Relaxed structures from a DFT study of NH3 adsorbed on Ru(0001) precovered with 2.9 tmm per nm²

They can include metastable forms and reference structures, such as a clean host or a free molecule. Learned potentials proposed many of the starting structures, and made any amorphous part.

A slab (C12H21NRu64), relaxed in rev-vdW-DF2 with the first 32 atoms held:
98
Lattice="10.8425 0 0 -5.4212 9.3898 0 0 0 25" pbc="T T F"
Ru 0 1.565 6
Ru 2.711 1.565 6
Ru 5.421 1.565 6
Ru 8.132 1.565 6
Ru -1.355 3.912 6
Ru 1.355 3.912 6
Ru 4.066 3.912 6
Ru 6.777 3.912 6
Ru -2.711 6.26 6
Ru 0 6.26 6
Ru 2.711 6.26 6
Ru 5.421 6.26 6
Ru -4.066 8.607 6
Ru -1.355 8.607 6
Ru 1.355 8.607 6
Ru 4.066 8.607 6
Ru 1.355 0.783 8.138
Ru 4.066 0.783 8.138
Ru 6.777 0.783 8.138
Ru 9.487 0.783 8.138
Ru 0 3.13 8.138
Ru 2.711 3.13 8.138
Ru 5.421 3.13 8.138
Ru 8.132 3.13 8.138
Ru -1.355 5.477 8.138
Ru 1.355 5.477 8.138
Ru 4.066 5.477 8.138
Ru 6.777 5.477 8.138
Ru -2.711 7.825 8.138
Ru 0 7.825 8.138
Ru 2.711 7.825 8.138
Ru 5.421 7.825 8.138
Ru 4.081 8.612 10.248
Ru 0.003 1.565 10.279
Ru 2.714 1.56 10.273
Ru 5.409 1.565 10.27
Ru 8.145 1.566 10.262
Ru -1.35 3.897 10.256
Ru 1.359 3.898 10.282
Ru 4.065 3.894 10.274
Ru 6.783 3.903 10.263
Ru -2.707 6.262 10.264
Ru 0.005 6.26 10.26
Ru 2.714 6.253 10.259
Ru 5.42 6.268 10.274
Ru -4.065 8.602 10.265
Ru -1.357 8.609 10.273
Ru 1.349 8.606 10.26
Ru 6.79 0.811 12.295
Ru -1.341 5.534 12.349
Ru 1.378 5.468 12.29
Ru 4.091 5.471 12.301
Ru 6.77 5.493 12.293
Ru -2.743 7.803 12.3
Ru -0.004 7.84 12.297
Ru 2.647 7.791 12.34
Ru 1.322 0.748 12.364
Ru 4.071 0.749 12.376
Ru 9.424 0.762 12.355
Ru 2.71 3.134 12.376
Ru 5.452 3.133 12.352
Ru 0.001 3.161 12.371
Ru 8.135 3.175 12.363
Ru 5.391 7.765 12.368
C 8.743 0.251 14.382
C 4.586 7.381 14.381
C 3.326 8.158 14.415
N 1.186 0.472 14.519
C 4.247 0.879 14.535
C 4.184 2.331 14.511
C 5.43 3.048 14.499
C 2.972 3.125 14.523
C -0.071 3.683 14.479
C 8.273 3.717 14.464
C -1.312 4.444 14.473
C -1.306 5.875 14.519
C 2.076 7.458 14.458
H 7.726 0.633 14.615
H 4.394 6.314 14.626
H 0.202 0.504 14.794
H 0.788 4.276 14.814
H 7.435 4.338 14.8
H 2.088 6.41 14.783
H 1.19 8.014 14.787
H -3.875 8.933 14.754
H 5.224 0.504 14.867
H 6.279 2.476 14.877
H 3.142 4.15 14.886
H 5.386 4.064 14.911
H -2.226 6.36 14.867
H -0.392 6.363 14.869
H 3.452 0.336 15.049
H -0.145 2.736 15.033
H 2.094 2.716 15.02
H 8.307 2.762 15.005
H 9.41 0.756 15.107
H 1.702 1.169 15.061
H 5.376 7.714 15.074

A slab (C12H21NRu64), relaxed in rev-vdW-DF2 with the first 32 atoms held:
98
Lattice="10.8425 0 0 -5.4212 9.3898 0 0 0 25" pbc="T T F"
Ru 0 1.565 6
Ru 2.711 1.565 6
Ru 5.421 1.565 6
Ru 8.132 1.565 6
Ru -1.355 3.912 6
Ru 1.355 3.912 6
Ru 4.066 3.912 6
Ru 6.777 3.912 6
Ru -2.711 6.26 6
Ru 0 6.26 6
Ru 2.711 6.26 6
Ru 5.421 6.26 6
Ru -4.066 8.607 6
Ru -1.355 8.607 6
Ru 1.355 8.607 6
Ru 4.066 8.607 6
Ru 1.355 0.783 8.138
Ru 4.066 0.783 8.138
Ru 6.777 0.783 8.138
Ru 9.487 0.783 8.138
Ru 0 3.13 8.138
Ru 2.711 3.13 8.138
Ru 5.421 3.13 8.138
Ru 8.132 3.13 8.138
Ru -1.355 5.477 8.138
Ru 1.355 5.477 8.138
Ru 4.066 5.477 8.138
Ru 6.777 5.477 8.138
Ru -2.711 7.825 8.138
Ru 0 7.825 8.138
Ru 2.711 7.825 8.138
Ru 5.421 7.825 8.138
Ru 0.003 1.57 10.271
Ru 2.711 1.568 10.262
Ru 5.429 1.554 10.255
Ru 8.134 1.571 10.259
Ru -1.361 3.908 10.282
Ru 1.353 3.915 10.291
Ru 4.063 3.909 10.27
Ru 6.788 3.912 10.254
Ru -2.702 6.264 10.257
Ru 0.007 6.255 10.256
Ru 2.703 6.259 10.274
Ru 5.43 6.264 10.258
Ru -4.066 8.602 10.254
Ru -1.353 8.598 10.273
Ru 1.361 8.591 10.262
Ru 4.069 8.598 10.273
Ru 1.397 0.819 12.35
Ru 4.087 0.78 12.287
Ru 6.794 0.77 12.289
Ru 9.455 0.787 12.294
Ru 2.707 3.138 12.303
Ru 5.367 3.067 12.346
Ru -1.386 5.482 12.304
Ru 4.105 5.5 12.319
Ru 6.722 5.47 12.332
Ru -0.046 3.13 12.367
Ru 8.073 3.134 12.388
Ru 1.364 5.456 12.377
Ru -2.712 7.809 12.363
Ru -0.013 7.816 12.358
Ru 2.726 7.845 12.365
Ru 5.416 7.88 12.362
C 5.797 5.055 14.269
C 6.061 3.615 14.418
C 1.737 0.839 14.489
C 4.967 2.697 14.491
N -0.314 3.163 14.541
C 7.465 3.187 14.51
H 4.719 5.307 14.457
C 1.568 5.608 14.528
C 1.446 7.053 14.493
C 0.131 7.635 14.502
C -2.829 7.905 14.527
C 2.61 7.886 14.522
C 5.532 8.336 14.474
C -3.945 8.808 14.474
H 2.757 1.109 14.791
H 3.995 3.095 14.809
H -0.865 3.984 14.801
H 4.808 9.109 14.769
H 5.173 1.684 14.853
H -0.835 2.338 14.85
H 2.534 5.237 14.897
H 6.402 5.707 14.916
H -3.017 6.912 14.946
H -0.642 6.948 14.86
H -1.942 8.375 14.943
H 2.446 8.912 14.879
H 0.989 1.397 15.049
H 7.586 2.205 14.995
H 0.585 3.202 15.025
H 8.068 3.953 15.024
H 3.483 7.412 14.966
H 5.371 7.405 15.027
H 0.069 8.629 14.966
H 0.731 5.153 15.06

A slab (C12H21NRu64), relaxed in rev-vdW-DF2 with the first 32 atoms held:
98
Lattice="10.8425 0 0 -5.4212 9.3898 0 0 0 25" pbc="T T F"
Ru 0 1.565 6
Ru 2.711 1.565 6
Ru 5.421 1.565 6
Ru 8.132 1.565 6
Ru -1.355 3.912 6
Ru 1.355 3.912 6
Ru 4.066 3.912 6
Ru 6.777 3.912 6
Ru -2.711 6.26 6
Ru 0 6.26 6
Ru 2.711 6.26 6
Ru 5.421 6.26 6
Ru -4.066 8.607 6
Ru -1.355 8.607 6
Ru 1.355 8.607 6
Ru 4.066 8.607 6
Ru 1.355 0.783 8.138
Ru 4.066 0.783 8.138
Ru 6.777 0.783 8.138
Ru 9.487 0.783 8.138
Ru 0 3.13 8.138
Ru 2.711 3.13 8.138
Ru 5.421 3.13 8.138
Ru 8.132 3.13 8.138
Ru -1.355 5.477 8.138
Ru 1.355 5.477 8.138
Ru 4.066 5.477 8.138
Ru 6.777 5.477 8.138
Ru -2.711 7.825 8.138
Ru 0 7.825 8.138
Ru 2.711 7.825 8.138
Ru 5.421 7.825 8.138
Ru 0.002 1.553 10.257
Ru 2.717 1.553 10.28
Ru 5.422 1.551 10.276
Ru 8.139 1.551 10.271
Ru -1.346 3.912 10.269
Ru 1.36 3.911 10.262
Ru 4.068 3.905 10.266
Ru 6.787 3.913 10.258
Ru -2.707 6.263 10.265
Ru -0.001 6.257 10.286
Ru 2.705 6.26 10.258
Ru 5.431 6.264 10.254
Ru -4.069 8.606 10.276
Ru -1.347 8.604 10.256
Ru 1.349 8.61 10.26
Ru 4.076 8.598 10.257
Ru 2.725 3.121 12.293
Ru 5.456 3.143 12.32
Ru 8.137 3.11 12.289
Ru 6.743 5.416 12.33
Ru 1.365 5.486 12.3
Ru -2.731 7.819 12.303
Ru 2.719 7.838 12.289
Ru 1.367 0.768 12.372
Ru 4.06 0.762 12.367
Ru 6.805 0.789 12.362
Ru 9.493 0.792 12.367
Ru 0.036 3.158 12.352
Ru -1.394 5.475 12.357
Ru 3.994 5.456 12.351
Ru 0.02 7.796 12.368
Ru 5.412 7.764 12.389
C 5.973 4.725 14.258
H 5.552 3.682 14.381
C 4.896 5.726 14.413
C 4.243 0.578 14.512
C 6.735 0.783 14.519
C 1.304 0.898 14.534
C 9.652 1.179 14.491
C 0.143 1.735 14.484
C 0.307 3.171 14.5
C 3.539 5.278 14.505
N -1.689 5.518 14.533
C 5.256 7.148 14.498
C 0.244 7.925 14.512
C 0.13 9.37 14.49
H 8.893 1.901 14.816
H 1.296 3.518 14.825
H 3.378 4.242 14.824
H -2.159 4.662 14.838
H -2.289 6.31 14.785
H 7.602 0.264 14.924
H 2.175 1.416 14.93
H 6.616 1.799 14.917
H 2.791 5.981 14.886
H 6.248 7.312 14.947
H 1.218 7.555 14.865
H -1.957 9.294 14.882
H 9.563 0.223 15.017
H 4.198 1.575 14.97
H -0.494 3.673 15.04
H 6.777 4.798 15.008
H -0.798 5.602 15.026
H 4.494 7.752 15.01
H -4.261 9.291 14.956
H -0.584 7.469 15.058

A slab (C12H21NRu64), relaxed in rev-vdW-DF2 with the first 32 atoms held:
98
Lattice="10.8425 0 0 -5.4212 9.3898 0 0 0 25" pbc="T T F"
Ru 0 1.565 6
Ru 2.711 1.565 6
Ru 5.421 1.565 6
Ru 8.132 1.565 6
Ru -1.355 3.912 6
Ru 1.355 3.912 6
Ru 4.066 3.912 6
Ru 6.777 3.912 6
Ru -2.711 6.26 6
Ru 0 6.26 6
Ru 2.711 6.26 6
Ru 5.421 6.26 6
Ru -4.066 8.607 6
Ru -1.355 8.607 6
Ru 1.355 8.607 6
Ru 4.066 8.607 6
Ru 1.355 0.783 8.138
Ru 4.066 0.783 8.138
Ru 6.777 0.783 8.138
Ru 9.487 0.783 8.138
Ru 0 3.13 8.138
Ru 2.711 3.13 8.138
Ru 5.421 3.13 8.138
Ru 8.132 3.13 8.138
Ru -1.355 5.477 8.138
Ru 1.355 5.477 8.138
Ru 4.066 5.477 8.138
Ru 6.777 5.477 8.138
Ru -2.711 7.825 8.138
Ru 0 7.825 8.138
Ru 2.711 7.825 8.138
Ru 5.421 7.825 8.138
Ru 0.001 1.568 10.258
Ru 2.718 1.567 10.258
Ru 5.421 1.569 10.259
Ru 8.141 1.571 10.261
Ru -1.351 3.894 10.253
Ru 1.358 3.906 10.277
Ru 4.072 3.905 10.261
Ru 6.789 3.906 10.276
Ru -2.716 6.268 10.253
Ru 0.014 6.269 10.256
Ru 2.718 6.264 10.282
Ru 5.42 6.265 10.277
Ru -4.062 8.604 10.278
Ru -1.35 8.609 10.274
Ru 1.364 8.603 10.278
Ru 4.071 8.611 10.258
Ru 1.348 0.797 12.302
Ru 6.789 0.795 12.299
Ru 1.381 5.458 12.317
Ru 4.074 5.47 12.304
Ru 6.746 5.471 12.307
Ru -1.354 5.554 12.326
Ru -2.728 7.828 12.307
Ru 0.023 7.84 12.305
Ru 4.066 0.742 12.357
Ru 9.484 0.804 12.374
Ru 2.711 3.122 12.361
Ru 5.444 3.12 12.364
Ru 0.018 3.185 12.359
Ru 8.136 3.191 12.371
Ru 2.709 7.817 12.379
Ru 5.431 7.828 12.377
C -0.024 4.126 14.349
C 8.287 4.016 14.407
C -1.32 4.812 14.414
C -1.375 6.246 14.444
C 9.414 0.587 14.527
C 4.062 0.752 14.524
C 4.093 2.199 14.506
C 5.358 2.906 14.513
C 2.856 2.952 14.512
C 4.048 8.522 14.523
H 0.822 4.791 14.625
C 2.815 7.756 14.551
C 5.337 7.852 14.551
H 7.411 4.601 14.737
H -2.311 6.717 14.774
H -0.47 6.785 14.756
H 3.133 0.306 14.901
H 4.965 0.263 14.912
H 8.467 0.991 14.909
H 6.21 2.32 14.88
H 1.996 2.4 14.905
H 0.048 3.191 14.929
H 2.942 3.965 14.931
H 2.911 6.728 14.922
H 5.325 6.829 14.947
H -0.551 1.071 14.971
H 8.347 3.075 14.976
H 5.319 3.91 14.955
H 1.951 8.279 14.979
H -4.686 8.459 14.953
N 1.147 1.081 16.954
H 2.122 0.88 17.192
H 0.579 0.34 17.371
H 0.903 1.948 17.439

A slab (C12H21NRu64), relaxed in rev-vdW-DF2 with the first 32 atoms held:
98
Lattice="10.8425 0 0 -5.4212 9.3898 0 0 0 25" pbc="T T F"
Ru 0 1.565 6
Ru 2.711 1.565 6
Ru 5.421 1.565 6
Ru 8.132 1.565 6
Ru -1.355 3.912 6
Ru 1.355 3.912 6
Ru 4.066 3.912 6
Ru 6.777 3.912 6
Ru -2.711 6.26 6
Ru 0 6.26 6
Ru 2.711 6.26 6
Ru 5.421 6.26 6
Ru -4.066 8.607 6
Ru -1.355 8.607 6
Ru 1.355 8.607 6
Ru 4.066 8.607 6
Ru 1.355 0.783 8.138
Ru 4.066 0.783 8.138
Ru 6.777 0.783 8.138
Ru 9.487 0.783 8.138
Ru 0 3.13 8.138
Ru 2.711 3.13 8.138
Ru 5.421 3.13 8.138
Ru 8.132 3.13 8.138
Ru -1.355 5.477 8.138
Ru 1.355 5.477 8.138
Ru 4.066 5.477 8.138
Ru 6.777 5.477 8.138
Ru -2.711 7.825 8.138
Ru 0 7.825 8.138
Ru 2.711 7.825 8.138
Ru 5.421 7.825 8.138
Ru 0.003 1.57 10.271
Ru 2.712 1.569 10.261
Ru 5.43 1.553 10.255
Ru 8.134 1.571 10.259
Ru -1.36 3.908 10.283
Ru 1.353 3.915 10.291
Ru 4.064 3.91 10.27
Ru 6.788 3.911 10.254
Ru -2.701 6.264 10.258
Ru 0.007 6.255 10.257
Ru 2.704 6.259 10.274
Ru 5.429 6.265 10.257
Ru -4.066 8.602 10.254
Ru -1.353 8.598 10.273
Ru 1.361 8.591 10.262
Ru 4.069 8.598 10.274
Ru 1.401 0.82 12.348
Ru 4.086 0.781 12.286
Ru 6.796 0.772 12.29
Ru 9.453 0.787 12.294
Ru 2.707 3.139 12.302
Ru 5.369 3.066 12.348
Ru -1.385 5.483 12.304
Ru 4.107 5.499 12.322
Ru 6.72 5.473 12.328
Ru -0.045 3.129 12.368
Ru 8.073 3.139 12.39
Ru 1.362 5.456 12.376
Ru -2.713 7.808 12.363
Ru -0.011 7.82 12.358
Ru 2.727 7.843 12.366
Ru 5.416 7.884 12.362
C 5.77 5.071 14.257
C 6.058 3.637 14.416
H 4.684 5.304 14.436
C 1.777 0.842 14.482
C 4.98 2.702 14.496
N -0.314 3.136 14.544
C 7.469 3.233 14.512
C 1.539 5.603 14.528
C 1.444 7.049 14.494
C 0.137 7.65 14.502
C -2.837 7.894 14.526
C 2.621 7.864 14.524
C 5.533 8.365 14.47
C -3.936 8.816 14.471
H 2.808 1.084 14.768
H -0.793 2.283 14.845
H 4.002 3.085 14.813
H -0.905 3.926 14.813
H 4.816 9.147 14.761
H 5.203 1.693 14.862
H 2.492 5.21 14.908
H 6.353 5.739 14.907
H -3.043 6.904 14.942
H -0.641 6.973 14.864
H -1.944 8.348 14.948
H 2.474 8.89 14.887
H 7.609 2.262 15.012
H 0.582 3.214 15.029
H 8.06 4.019 15.011
H 0.682 5.163 15.044
H 3.489 7.374 14.961
H 5.36 7.44 15.03
H 0.087 8.647 14.963
H 1.057 1.423 15.055
